Relaxed structures from a DFT study of a vacancy of Mo in free-standing monolayer 2H-MoSe2

They can include metastable forms and reference structures, such as a clean host or a free molecule. Learned potentials proposed many of the starting structures, and made any amorphous part.

A slab (Mo35Se72, net moment 4 μB), relaxed in HSE06:
107
Lattice="19.6876 0 0 -9.8438 17.05 0 0 0 19" pbc="T T F"
Se 3.287 1.902 7.848
Se 6.57 1.895 7.849
Se 9.854 1.893 7.849
Se 4.929 4.744 7.85
Se 8.212 4.734 7.849
Se -1.626 4.77 7.838
Se 1.648 4.777 7.834
Se 0.001 7.596 7.849
Se 3.284 7.59 7.846
Se 6.567 7.575 7.849
Se 9.851 7.571 7.85
Se -4.926 10.423 7.85
Se -1.647 10.426 7.848
Se 1.633 10.424 7.848
Se 4.913 10.411 7.846
Se 6.531 13.233 7.833
Se -6.567 13.27 7.842
Se -0.009 13.262 7.848
Se 3.266 13.251 7.848
Se 9.841 13.252 7.847
Se -4.932 16.102 7.842
Se -1.645 16.104 7.849
Se 4.9 16.074 7.837
Se 0.03 1.897 7.923
Se 13.146 1.888 7.852
Se 16.46 1.863 7.871
Se 11.497 4.73 7.851
Se 14.782 4.722 7.853
Se -3.281 7.584 7.852
Se 13.132 7.57 7.85
Se 8.2 10.409 7.85
Se 11.488 10.413 7.85
Se -3.289 13.265 7.851
Se -8.28 16.147 7.909
Se 1.636 16.1 7.85
Se 8.214 16.073 7.918
Mo 3.295 0.015 9.498
Mo 6.56 0 9.499
Mo 9.842 0 9.5
Mo 4.931 2.848 9.499
Mo 8.213 2.84 9.499
Mo 11.5 2.834 9.5
Mo 14.792 2.826 9.502
Mo -1.595 2.904 9.502
Mo 1.685 2.909 9.501
Mo -3.273 5.687 9.502
Mo 0.005 5.706 9.501
Mo 3.289 5.705 9.5
Mo 6.571 5.684 9.499
Mo 9.854 5.678 9.5
Mo 13.14 5.675 9.501
Mo -4.923 8.527 9.501
Mo -1.642 8.536 9.501
Mo 1.642 8.535 9.5
Mo 4.923 8.525 9.499
Mo 8.207 8.518 9.499
Mo 11.491 8.517 9.5
Mo 6.548 11.35 9.499
Mo -6.564 11.37 9.5
Mo -3.286 11.37 9.5
Mo -0.007 11.371 9.5
Mo 3.274 11.36 9.5
Mo 9.843 11.356 9.499
Mo 8.167 14.136 9.499
Mo -4.933 14.215 9.499
Mo -1.646 14.211 9.499
Mo 1.631 14.204 9.5
Mo 4.905 14.192 9.5
Mo 11.478 14.189 9.498
Mo 3.282 17.041 9.501
Mo 6.532 16.979 9.502
Se 0.032 1.901 11.083
Se 3.289 1.901 11.15
Se 6.57 1.895 11.148
Se 9.853 1.893 11.15
Se 13.144 1.887 11.15
Se 16.46 1.863 11.133
Se 4.929 4.744 11.148
Se 8.212 4.734 11.149
Se 11.496 4.73 11.149
Se 6.567 7.575 11.149
Se 9.85 7.572 11.15
Se 8.2 10.41 11.148
Se 11.487 10.413 11.149
Se -3.29 13.266 11.148
Se -8.282 16.149 11.084
Se -1.646 16.105 11.15
Se 1.635 16.1 11.15
Se 8.216 16.074 11.08
Se 14.782 4.723 11.15
Se -1.626 4.771 11.166
Se 1.65 4.778 11.167
Se -3.281 7.585 11.151
Se 0.001 7.597 11.152
Se 3.285 7.59 11.153
Se 13.131 7.571 11.151
Se -4.926 10.424 11.151
Se -1.647 10.427 11.152
Se 1.634 10.424 11.152
Se 4.913 10.411 11.153
Se 6.531 13.233 11.166
Se -6.568 13.271 11.156
Se -0.009 13.263 11.152
Se 3.265 13.251 11.152
Se 9.842 13.252 11.15
Se -4.932 16.103 11.155
Se 4.899 16.073 11.165

A slab (Mo35Se72, net moment 2 μB), relaxed in HSE06:
107
Lattice="19.6876 0 0 -9.8438 17.05 0 0 0 19" pbc="T T F"
Se 8.001 15.986 7.732
Se 3.306 1.909 7.947
Se 6.579 1.904 7.92
Se 9.854 1.899 7.904
Se 13.137 1.894 7.89
Se 16.455 1.87 7.884
Se -1.611 4.719 7.923
Se 1.652 4.721 7.929
Se 4.938 4.745 7.92
Se 8.219 4.745 7.907
Se 11.501 4.743 7.902
Se 14.788 4.73 7.904
Se -3.277 7.567 7.918
Se -0.002 7.563 7.92
Se 3.278 7.57 7.91
Se 6.572 7.584 7.904
Se 9.857 7.588 7.902
Se 13.134 7.583 7.909
Se -4.929 10.428 7.917
Se -1.655 10.411 7.913
Se 1.619 10.402 7.904
Se 4.898 10.398 7.89
Se 8.209 10.43 7.89
Se 11.49 10.441 7.903
Se 3.233 13.233 7.879
Se 6.493 13.208 7.854
Se -6.562 13.295 7.921
Se -3.294 13.266 7.918
Se -0.026 13.25 7.903
Se 9.847 13.315 7.883
Se -4.929 16.12 7.928
Se -1.649 16.104 7.909
Se 1.611 16.093 7.89
Se 4.842 16.069 7.854
Se 0.05 1.743 8.062
Se -8.308 16.221 8.058
Mo 11.503 2.843 9.547
Mo 14.795 2.823 9.537
Mo 8.214 8.54 9.547
Mo 6.54 11.346 9.534
Mo 3.261 11.353 9.545
Mo 9.842 11.401 9.537
Mo 1.619 14.197 9.545
Mo 4.874 14.18 9.514
Mo 8.119 14.197 9.478
Mo 3.252 17.04 9.534
Mo 6.511 16.983 9.478
Mo 3.332 0.044 9.618
Mo 6.578 0.007 9.571
Mo 9.841 0 9.552
Mo -1.575 2.817 9.557
Mo 1.704 2.863 9.62
Mo 4.954 2.86 9.583
Mo 8.226 2.852 9.56
Mo -3.268 5.666 9.566
Mo 0.013 5.674 9.578
Mo 3.295 5.693 9.572
Mo 6.583 5.697 9.56
Mo 9.861 5.693 9.553
Mo 13.142 5.681 9.555
Mo -4.921 8.526 9.563
Mo -1.642 8.518 9.567
Mo 1.638 8.517 9.563
Mo 4.92 8.522 9.553
Mo 11.491 8.54 9.554
Mo -6.571 11.387 9.565
Mo -3.288 11.368 9.566
Mo -0.014 11.359 9.558
Mo -4.924 14.224 9.576
Mo -1.649 14.209 9.562
Mo -8.192 14.277 9.555
Se 8.21 16.106 11.024
Se 16.448 1.828 11.159
Se 6.601 1.905 11.221
Se 9.868 1.898 11.202
Se 13.146 1.884 11.188
Se -1.621 4.707 11.221
Se 8.227 4.75 11.208
Se 11.501 4.736 11.201
Se 14.78 4.709 11.202
Se 1.662 4.768 11.247
Se 4.951 4.764 11.221
Se -3.281 7.567 11.214
Se 0 7.576 11.219
Se 3.288 7.587 11.215
Se 6.578 7.596 11.203
Se 9.852 7.592 11.201
Se 13.126 7.578 11.207
Se -4.932 10.425 11.213
Se -1.648 10.415 11.215
Se 1.631 10.415 11.207
Se 4.91 10.416 11.198
Se 8.206 10.443 11.188
Se 11.468 10.445 11.202
Se 3.259 13.248 11.191
Se 6.522 13.247 11.165
Se -6.578 13.293 11.219
Se -3.284 13.262 11.218
Se -0.009 13.255 11.207
Se 9.808 13.33 11.158
Se -4.883 16.105 11.246
Se -1.629 16.103 11.215
Se 1.632 16.094 11.197
Se 4.889 16.075 11.165
Se -8.176 16.176 11.247
Se 0.078 1.882 11.251
Se 3.342 1.929 11.268

A slab (Mo35Se72, net moment 2 μB), relaxed in HSE06:
107
Lattice="19.6876 0 0 -9.8438 17.05 0 0 0 19" pbc="T T F"
Se 6.564 1.889 7.845
Se 9.849 1.891 7.848
Se 13.138 1.885 7.849
Se 4.922 4.731 7.85
Se 8.206 4.73 7.848
Se 11.492 4.728 7.85
Se -1.634 4.785 7.83
Se 1.64 4.779 7.834
Se -3.284 7.588 7.847
Se 0.001 7.601 7.845
Se 3.285 7.588 7.845
Se 6.565 7.572 7.847
Se 9.847 7.569 7.848
Se 13.128 7.569 7.847
Se -4.923 10.419 7.846
Se -1.642 10.426 7.845
Se 1.639 10.425 7.846
Se 4.92 10.416 7.846
Se 11.489 10.408 7.849
Se 9.843 13.245 7.84
Se -6.56 13.261 7.842
Se -3.281 13.258 7.848
Se -0.003 13.261 7.846
Se 3.274 13.253 7.849
Se 6.549 13.251 7.841
Se -4.913 16.088 7.829
Se -1.64 16.1 7.848
Se 1.638 16.099 7.85
Se 4.897 16.075 7.823
Se 0.005 1.938 7.895
Se 3.259 1.893 7.856
Se 16.457 1.876 7.874
Se 14.776 4.723 7.851
Se 8.201 10.409 7.85
Se -8.273 16.137 7.925
Se 8.243 16.114 7.93
Mo 4.925 2.831 9.497
Mo 8.205 2.835 9.497
Mo 11.494 2.832 9.499
Mo 14.778 2.826 9.499
Mo -1.615 2.929 9.498
Mo 1.66 2.915 9.497
Mo -3.277 5.695 9.498
Mo 0 5.711 9.497
Mo 3.283 5.699 9.497
Mo 6.564 5.678 9.497
Mo 9.848 5.675 9.498
Mo 13.134 5.675 9.498
Mo -4.925 8.527 9.498
Mo -1.643 8.537 9.497
Mo 1.644 8.536 9.497
Mo 4.925 8.525 9.498
Mo 8.205 8.515 9.498
Mo 11.488 8.514 9.498
Mo -6.56 11.362 9.498
Mo -3.283 11.366 9.497
Mo -0.002 11.37 9.498
Mo 3.279 11.361 9.499
Mo 6.555 11.357 9.499
Mo 9.847 11.355 9.499
Mo -4.92 14.208 9.497
Mo -1.641 14.206 9.498
Mo 1.635 14.203 9.499
Mo 4.911 14.202 9.5
Mo 8.202 14.15 9.5
Mo 11.476 14.175 9.498
Mo -6.534 17.011 9.497
Mo -3.282 17.046 9.497
Mo -0.001 17.048 9.498
Mo 3.283 17.041 9.5
Mo 6.514 16.97 9.5
Se 0.006 1.938 11.1
Se 3.259 1.893 11.137
Se 6.563 1.889 11.149
Se 9.848 1.891 11.148
Se 13.138 1.886 11.15
Se 16.458 1.877 11.124
Se 4.922 4.73 11.144
Se 8.205 4.73 11.147
Se 11.491 4.728 11.147
Se 14.776 4.723 11.146
Se -3.284 7.588 11.148
Se 0.001 7.601 11.15
Se 3.285 7.587 11.15
Se 6.564 7.571 11.148
Se 9.847 7.568 11.148
Se 13.128 7.569 11.149
Se -4.923 10.42 11.149
Se 8.201 10.408 11.147
Se 11.49 10.408 11.148
Se -3.281 13.258 11.147
Se 3.273 13.252 11.15
Se -8.273 16.137 11.07
Se -1.641 16.1 11.147
Se 1.637 16.099 11.148
Se 8.243 16.114 11.07
Se -1.633 4.785 11.166
Se 1.641 4.779 11.16
Se -1.643 10.426 11.15
Se 1.638 10.424 11.15
Se 4.92 10.414 11.151
Se 6.549 13.25 11.158
Se 9.844 13.244 11.158
Se -6.559 13.261 11.153
Se -0.004 13.26 11.151
Se -4.913 16.089 11.165
Se 4.896 16.075 11.177

A slab (Mo35Se72, charge -1, net moment 5 μB), relaxed in r2SCAN+rVV10:
107
Lattice="19.822 0 0 -9.911 17.1663 0 0 0 19" pbc="T T F"
Se 3.284 1.896 7.848
Se 6.603 1.902 7.842
Se 9.911 1.905 7.843
Se 13.218 1.902 7.847
Se -1.648 4.791 7.828
Se 1.644 4.792 7.826
Se 4.949 4.766 7.841
Se 8.258 4.767 7.842
Se 11.565 4.766 7.845
Se 14.871 4.766 7.846
Se -3.304 7.634 7.842
Se -0.002 7.641 7.841
Se 3.302 7.635 7.839
Se 6.606 7.63 7.841
Se 9.911 7.631 7.843
Se 13.215 7.629 7.844
Se -4.951 10.488 7.841
Se -1.65 10.491 7.84
Se 1.648 10.492 7.84
Se 4.949 10.489 7.841
Se 8.257 10.496 7.845
Se 11.563 10.496 7.845
Se -6.586 13.344 7.829
Se -3.294 13.345 7.842
Se 0 13.348 7.841
Se 3.293 13.346 7.844
Se 6.584 13.346 7.831
Se -4.939 16.195 7.826
Se -1.647 16.208 7.841
Se 1.648 16.208 7.843
Se 4.937 16.195 7.832
Se -0.001 1.872 7.919
Se 16.535 1.895 7.854
Se 9.91 13.373 7.852
Se -8.291 16.228 7.917
Se 8.289 16.23 7.924
Mo -1.658 2.914 9.499
Mo 1.658 2.916 9.496
Mo 4.95 2.858 9.496
Mo 8.257 2.857 9.497
Mo 11.563 2.857 9.5
Mo 14.87 2.858 9.502
Mo -3.3 5.732 9.5
Mo -0.001 5.737 9.498
Mo 3.299 5.733 9.496
Mo 6.603 5.722 9.496
Mo 9.91 5.721 9.498
Mo 13.217 5.722 9.5
Mo -4.954 8.584 9.5
Mo -1.653 8.59 9.499
Mo 1.651 8.589 9.498
Mo 4.952 8.584 9.497
Mo 8.257 8.585 9.498
Mo 11.563 8.585 9.499
Mo -6.596 11.442 9.5
Mo -3.299 11.44 9.499
Mo -0.001 11.443 9.499
Mo 3.297 11.439 9.5
Mo 6.594 11.441 9.5
Mo 9.91 11.449 9.5
Mo -8.216 14.273 9.499
Mo -4.943 14.298 9.498
Mo -1.646 14.301 9.499
Mo 1.645 14.301 9.501
Mo 4.941 14.297 9.502
Mo 8.216 14.272 9.503
Mo -6.559 17.144 9.497
Mo 6.556 17.143 9.503
Mo -3.297 17.156 9.497
Mo -0.001 17.163 9.5
Mo 3.295 17.156 9.502
Se 0.001 1.871 11.078
Se 3.285 1.897 11.143
Se 16.536 1.897 11.15
Se 9.911 13.372 11.149
Se -8.291 16.232 11.077
Se 8.288 16.229 11.084
Se 6.602 1.903 11.151
Se 9.909 1.906 11.155
Se 13.217 1.903 11.156
Se -1.646 4.791 11.17
Se 1.646 4.791 11.168
Se 4.949 4.766 11.15
Se 8.256 4.767 11.152
Se 11.563 4.767 11.155
Se 14.871 4.767 11.155
Se -3.304 7.635 11.158
Se -0.001 7.64 11.156
Se 3.302 7.634 11.155
Se 6.605 7.628 11.153
Se 9.91 7.63 11.154
Se 13.214 7.63 11.156
Se -4.951 10.488 11.158
Se -1.65 10.491 11.159
Se 1.648 10.49 11.158
Se 4.949 10.486 11.157
Se 8.257 10.494 11.154
Se 11.563 10.496 11.154
Se -6.585 13.346 11.17
Se -3.295 13.346 11.156
Se -0.001 13.348 11.159
Se 3.292 13.344 11.158
Se 6.583 13.343 11.172
Se -4.94 16.196 11.168
Se -1.649 16.208 11.157
Se 1.646 16.208 11.159
Se 4.937 16.195 11.174

A slab (Mo35Se72, charge -1, net moment 1 μB), relaxed in r2SCAN+rVV10:
107
Lattice="19.822 0 0 -9.911 17.1663 0 0 0 19" pbc="T T F"
Se 3.342 1.928 7.837
Se -1.626 4.765 7.839
Se 1.665 4.774 7.845
Se 14.892 4.752 7.85
Se 0.001 7.627 7.848
Se 3.303 7.629 7.846
Se -1.661 10.487 7.848
Se 1.635 10.48 7.847
Se 4.935 10.475 7.845
Se -0.019 13.343 7.847
Se 3.263 13.327 7.842
Se 6.549 13.313 7.846
Se -6.605 13.379 7.844
Se -3.309 13.355 7.85
Se 8.114 16.127 7.808
Se -4.949 16.222 7.847
Se -1.655 16.212 7.847
Se 1.628 16.202 7.845
Se 4.89 16.177 7.844
Se 0.058 1.828 7.909
Se 6.631 1.916 7.85
Se 9.928 1.911 7.851
Se 13.239 1.902 7.85
Se 16.58 1.851 7.872
Se 4.975 4.784 7.851
Se 8.279 4.779 7.85
Se 11.583 4.771 7.851
Se -3.299 7.624 7.851
Se 6.62 7.641 7.851
Se 9.924 7.643 7.851
Se 13.223 7.633 7.851
Se -4.96 10.499 7.852
Se 8.267 10.511 7.852
Se 11.562 10.518 7.851
Se 9.893 13.424 7.872
Se -8.315 16.31 7.919
Mo 3.343 0.047 9.51
Mo 6.621 0.006 9.507
Mo 14.903 2.844 9.504
Mo -1.565 2.873 9.505
Mo 1.717 2.876 9.507
Mo 4.985 2.877 9.508
Mo 8.281 2.87 9.506
Mo 11.584 2.861 9.505
Mo -3.286 5.713 9.505
Mo 0.009 5.724 9.506
Mo 3.316 5.733 9.507
Mo 6.627 5.735 9.507
Mo 9.93 5.732 9.506
Mo 13.236 5.719 9.505
Mo -4.95 8.586 9.506
Mo -1.651 8.582 9.506
Mo 1.649 8.579 9.506
Mo 4.952 8.578 9.506
Mo 8.27 8.599 9.506
Mo 11.573 8.6 9.506
Mo -3.306 11.447 9.507
Mo -0.014 11.437 9.506
Mo 3.28 11.428 9.506
Mo 6.579 11.418 9.506
Mo -6.608 11.464 9.507
Mo 9.916 11.479 9.507
Mo -4.953 14.314 9.508
Mo -1.659 14.305 9.507
Mo 1.626 14.292 9.505
Mo 4.899 14.272 9.504
Mo 8.167 14.29 9.506
Mo -8.218 14.372 9.509
Mo 6.552 17.08 9.501
Mo -0.006 17.165 9.506
Mo 3.268 17.154 9.504
Se 0.058 1.829 11.105
Se 16.58 1.849 11.134
Se 9.89 13.423 11.143
Se -8.305 16.307 11.11
Se 3.342 1.931 11.179
Se 6.632 1.916 11.163
Se 9.929 1.911 11.161
Se 13.24 1.902 11.159
Se -1.626 4.763 11.172
Se 1.665 4.775 11.168
Se 4.976 4.785 11.163
Se 8.279 4.779 11.162
Se 11.583 4.77 11.16
Se 14.892 4.75 11.16
Se -3.299 7.623 11.161
Se 0.001 7.627 11.164
Se 3.303 7.629 11.166
Se 6.619 7.641 11.161
Se 9.924 7.643 11.161
Se 13.223 7.632 11.161
Se -4.959 10.498 11.162
Se -1.661 10.486 11.165
Se 1.635 10.48 11.165
Se 4.935 10.476 11.167
Se 8.266 10.511 11.16
Se 11.562 10.517 11.162
Se -0.018 13.343 11.165
Se 3.264 13.328 11.169
Se 6.547 13.313 11.164
Se -6.604 13.378 11.173
Se -3.307 13.354 11.165
Se 8.12 16.131 11.192
Se -4.946 16.222 11.169
Se -1.653 16.212 11.166
Se 1.629 16.202 11.166
Se 4.893 16.178 11.164

A slab (Mo35Se72, charge -1, net moment 3 μB), relaxed in r2SCAN+rVV10:
107
Lattice="19.822 0 0 -9.911 17.1663 0 0 0 19" pbc="T T F"
Se 6.612 1.91 7.846
Se 9.927 1.904 7.844
Se 13.252 1.895 7.844
Se 14.898 4.743 7.846
Se -1.631 4.8 7.848
Se 1.669 4.822 7.839
Se 4.964 4.777 7.846
Se 8.272 4.764 7.844
Se 11.585 4.757 7.844
Se -3.302 7.639 7.844
Se 3.304 7.648 7.839
Se 6.612 7.626 7.843
Se 9.922 7.62 7.842
Se 13.227 7.617 7.844
Se -0.002 7.654 7.842
Se -4.965 10.499 7.842
Se -1.665 10.502 7.841
Se 1.636 10.497 7.839
Se 4.937 10.478 7.835
Se 8.255 10.478 7.839
Se 11.565 10.486 7.841
Se 3.276 13.337 7.835
Se 6.562 13.303 7.825
Se 9.898 13.347 7.836
Se -6.626 13.373 7.837
Se -3.322 13.362 7.844
Se -0.019 13.355 7.84
Se 8.21 16.121 7.827
Se -4.981 16.221 7.839
Se -1.665 16.216 7.842
Se 1.64 16.206 7.84
Se 4.93 16.179 7.837
Se 3.3 1.925 7.851
Se 16.614 1.855 7.873
Se 0.057 1.956 7.878
Se -8.374 16.286 7.921
Mo 3.302 0.021 9.503
Mo 6.598 0.001 9.5
Mo 11.59 2.849 9.498
Mo 14.917 2.831 9.499
Mo -1.554 2.901 9.506
Mo 1.689 2.942 9.514
Mo 4.966 2.87 9.504
Mo 8.273 2.858 9.5
Mo -3.295 5.735 9.503
Mo 6.62 5.722 9.5
Mo 9.928 5.713 9.498
Mo 13.239 5.706 9.499
Mo 0.012 5.761 9.506
Mo 3.32 5.759 9.503
Mo -4.955 8.589 9.499
Mo -1.655 8.6 9.501
Mo 1.649 8.599 9.501
Mo 4.953 8.584 9.499
Mo 8.266 8.574 9.497
Mo 11.573 8.575 9.497
Mo 3.287 11.437 9.497
Mo 6.583 11.411 9.495
Mo 9.908 11.434 9.494
Mo -6.615 11.454 9.497
Mo -3.316 11.453 9.499
Mo -0.014 11.452 9.499
Mo 8.205 14.236 9.487
Mo -4.976 14.318 9.499
Mo -1.666 14.31 9.499
Mo 1.634 14.299 9.497
Mo 4.924 14.274 9.494
Mo 11.541 14.303 9.496
Mo 6.617 17.06 9.493
Mo -0.005 17.163 9.498
Mo 3.294 17.152 9.497
Se 16.611 1.849 11.127
Se 9.893 13.349 11.149
Se 8.237 16.138 11.125
Se -8.374 16.283 11.079
Se 3.307 1.923 11.163
Se 6.616 1.909 11.157
Se 9.928 1.904 11.154
Se 13.251 1.893 11.153
Se 0.061 1.987 11.169
Se 14.896 4.741 11.155
Se -1.634 4.802 11.163
Se 1.673 4.831 11.175
Se 4.967 4.779 11.158
Se 8.274 4.765 11.155
Se 11.584 4.756 11.153
Se -3.304 7.641 11.158
Se 6.613 7.629 11.154
Se 9.922 7.622 11.153
Se 13.225 7.618 11.154
Se -0.002 7.659 11.163
Se 3.306 7.651 11.163
Se -4.966 10.501 11.155
Se -1.665 10.504 11.158
Se 1.638 10.5 11.158
Se 4.939 10.481 11.159
Se 8.256 10.48 11.151
Se 11.562 10.488 11.151
Se 3.279 13.339 11.157
Se 6.567 13.309 11.159
Se -6.629 13.373 11.158
Se -3.322 13.362 11.154
Se -0.017 13.356 11.157
Se -4.978 16.218 11.163
Se -1.663 16.216 11.156
Se 1.642 16.206 11.155
Se 4.934 16.179 11.152

A slab (Mo35Se72, charge -1, net moment 5 μB), relaxed in HSE06:
107
Lattice="19.6876 0 0 -9.8438 17.05 0 0 0 19" pbc="T T F"
Se -1.634 4.759 7.836
Se 1.634 4.759 7.837
Se -3.281 7.583 7.849
Se 3.28 7.583 7.849
Se -4.917 10.418 7.849
Se -1.639 10.421 7.848
Se 1.638 10.42 7.848
Se 4.916 10.417 7.849
Se -6.54 13.255 7.836
Se -3.272 13.256 7.85
Se 0 13.258 7.848
Se 3.271 13.255 7.85
Se 6.539 13.255 7.836
Se -4.905 16.086 7.836
Se -1.636 16.099 7.849
Se 1.636 16.099 7.849
Se 4.905 16.086 7.836
Se 0.001 1.859 7.927
Se 3.266 1.886 7.86
Se 6.56 1.89 7.853
Se 9.844 1.893 7.851
Se 13.128 1.89 7.853
Se 16.422 1.885 7.859
Se 4.917 4.736 7.853
Se 8.202 4.735 7.852
Se 11.486 4.735 7.852
Se 14.771 4.736 7.853
Se 0 7.589 7.85
Se 6.562 7.578 7.851
Se 9.844 7.579 7.852
Se 13.126 7.578 7.851
Se 8.201 10.424 7.853
Se 11.486 10.424 7.853
Se 9.844 13.28 7.859
Se -8.234 16.121 7.927
Se 8.235 16.121 7.927
Mo 4.919 2.84 9.5
Mo 8.203 2.839 9.5
Mo 11.485 2.839 9.5
Mo 14.768 2.84 9.5
Mo -1.649 2.895 9.5
Mo 1.65 2.896 9.501
Mo -3.277 5.695 9.5
Mo 0 5.698 9.5
Mo 3.277 5.695 9.5
Mo 6.56 5.684 9.5
Mo 9.844 5.683 9.5
Mo 13.128 5.684 9.5
Mo -4.92 8.526 9.5
Mo -1.641 8.532 9.5
Mo 1.641 8.532 9.5
Mo 4.92 8.526 9.5
Mo 8.201 8.527 9.5
Mo 11.486 8.527 9.5
Mo -6.551 11.365 9.5
Mo -3.276 11.363 9.5
Mo 0 11.366 9.5
Mo 3.275 11.362 9.5
Mo 6.55 11.364 9.5
Mo 9.843 11.37 9.5
Mo -8.162 14.175 9.5
Mo -4.909 14.201 9.5
Mo -1.634 14.205 9.5
Mo 1.634 14.205 9.5
Mo 4.909 14.201 9.5
Mo 8.161 14.174 9.5
Mo -6.512 17.031 9.5
Mo -3.273 17.04 9.5
Mo 0 17.047 9.5
Mo 3.273 17.04 9.5
Mo 6.512 17.031 9.499
Se 0 1.859 11.074
Se 3.266 1.886 11.141
Se 6.56 1.89 11.148
Se 9.844 1.893 11.149
Se 13.128 1.89 11.147
Se 16.422 1.885 11.14
Se 4.917 4.736 11.148
Se 8.202 4.735 11.148
Se 11.486 4.735 11.148
Se 14.771 4.735 11.147
Se 6.562 7.578 11.149
Se 9.844 7.579 11.148
Se 13.126 7.578 11.149
Se 8.201 10.424 11.147
Se 11.486 10.424 11.147
Se -3.272 13.256 11.15
Se 3.272 13.255 11.15
Se 9.843 13.279 11.141
Se -8.234 16.121 11.073
Se 8.234 16.12 11.073
Se -1.635 4.759 11.164
Se 1.634 4.76 11.164
Se -3.281 7.583 11.151
Se 0 7.589 11.15
Se 3.28 7.584 11.151
Se -4.917 10.418 11.151
Se -1.639 10.421 11.152
Se 1.638 10.421 11.152
Se 4.916 10.417 11.151
Se -6.54 13.255 11.164
Se 0 13.258 11.152
Se 6.539 13.255 11.163
Se -4.905 16.086 11.164
Se -1.636 16.099 11.151
Se 1.636 16.099 11.151
Se 4.905 16.086 11.164

A slab (Mo35Se72, charge -1, net moment 3 μB), relaxed in HSE06:
107
Lattice="19.6876 0 0 -9.8438 17.05 0 0 0 19" pbc="T T F"
Se 1.659 4.79 7.847
Se 0 7.603 7.85
Se 3.283 7.596 7.847
Se 1.627 10.425 7.849
Se 4.905 10.406 7.845
Se 3.255 13.245 7.845
Se 6.517 13.21 7.835
Se -6.575 13.278 7.843
Se -0.016 13.263 7.849
Se 9.833 13.252 7.847
Se 8.147 16.006 7.833
Se -4.942 16.107 7.845
Se 1.631 16.095 7.85
Se 4.894 16.066 7.843
Se 16.503 1.841 7.882
Se 0.054 1.95 7.886
Se 3.28 1.912 7.86
Se 6.57 1.895 7.855
Se 9.861 1.89 7.854
Se 13.163 1.88 7.853
Se 4.932 4.743 7.855
Se 8.218 4.73 7.853
Se 11.507 4.723 7.854
Se 14.798 4.71 7.855
Se -1.62 4.772 7.853
Se -3.279 7.587 7.852
Se 6.569 7.573 7.853
Se 9.856 7.567 7.852
Se 13.138 7.564 7.853
Se -4.928 10.426 7.852
Se -1.651 10.43 7.85
Se 8.201 10.405 7.85
Se 11.49 10.411 7.851
Se -3.297 13.27 7.854
Se -1.65 16.105 7.852
Se -8.323 16.176 7.945
Mo 3.292 0.018 9.504
Mo 6.555 -0.001 9.503
Mo 4.935 2.849 9.505
Mo 8.219 2.837 9.502
Mo 11.512 2.829 9.501
Mo 14.817 2.811 9.501
Mo -1.544 2.891 9.505
Mo 1.682 2.924 9.514
Mo -3.271 5.696 9.503
Mo 0.012 5.724 9.506
Mo 3.299 5.719 9.503
Mo 6.576 5.682 9.502
Mo 9.862 5.673 9.501
Mo 13.15 5.666 9.502
Mo -4.92 8.53 9.502
Mo -1.642 8.541 9.503
Mo 1.64 8.54 9.502
Mo 4.921 8.525 9.501
Mo 8.212 8.514 9.5
Mo 11.496 8.514 9.501
Mo 6.54 11.333 9.498
Mo -6.566 11.374 9.5
Mo -3.291 11.373 9.502
Mo -0.012 11.373 9.502
Mo 3.267 11.359 9.5
Mo 9.844 11.353 9.497
Mo 8.151 14.133 9.487
Mo -4.94 14.219 9.502
Mo -1.652 14.212 9.502
Mo 1.625 14.2 9.5
Mo 4.891 14.176 9.496
Mo 11.472 14.193 9.499
Mo 6.565 16.94 9.494
Mo -0.003 17.045 9.501
Mo 3.273 17.034 9.499
Se 16.501 1.836 11.118
Se 9.863 1.89 11.149
Se 13.163 1.879 11.147
Se 11.507 4.723 11.149
Se 14.797 4.709 11.149
Se 6.57 7.575 11.149
Se 9.856 7.568 11.149
Se 13.137 7.565 11.149
Se 8.202 10.407 11.147
Se 11.487 10.413 11.147
Se -3.297 13.269 11.149
Se 9.827 13.256 11.143
Se 8.18 16.03 11.114
Se 4.899 16.066 11.149
Se -8.322 16.173 11.059
Se 3.286 1.909 11.156
Se 6.573 1.894 11.151
Se 0.059 1.983 11.164
Se 4.934 4.745 11.152
Se 8.219 4.731 11.15
Se -1.622 4.774 11.158
Se 1.662 4.799 11.167
Se -3.28 7.588 11.153
Se 0 7.606 11.158
Se 3.285 7.598 11.157
Se -4.93 10.427 11.151
Se -1.651 10.431 11.154
Se 1.628 10.427 11.154
Se 4.907 10.408 11.155
Se 3.258 13.247 11.153
Se 6.524 13.218 11.154
Se -6.578 13.278 11.158
Se -0.015 13.263 11.153
Se -4.941 16.105 11.16
Se -1.649 16.104 11.152
Se 1.633 16.095 11.151
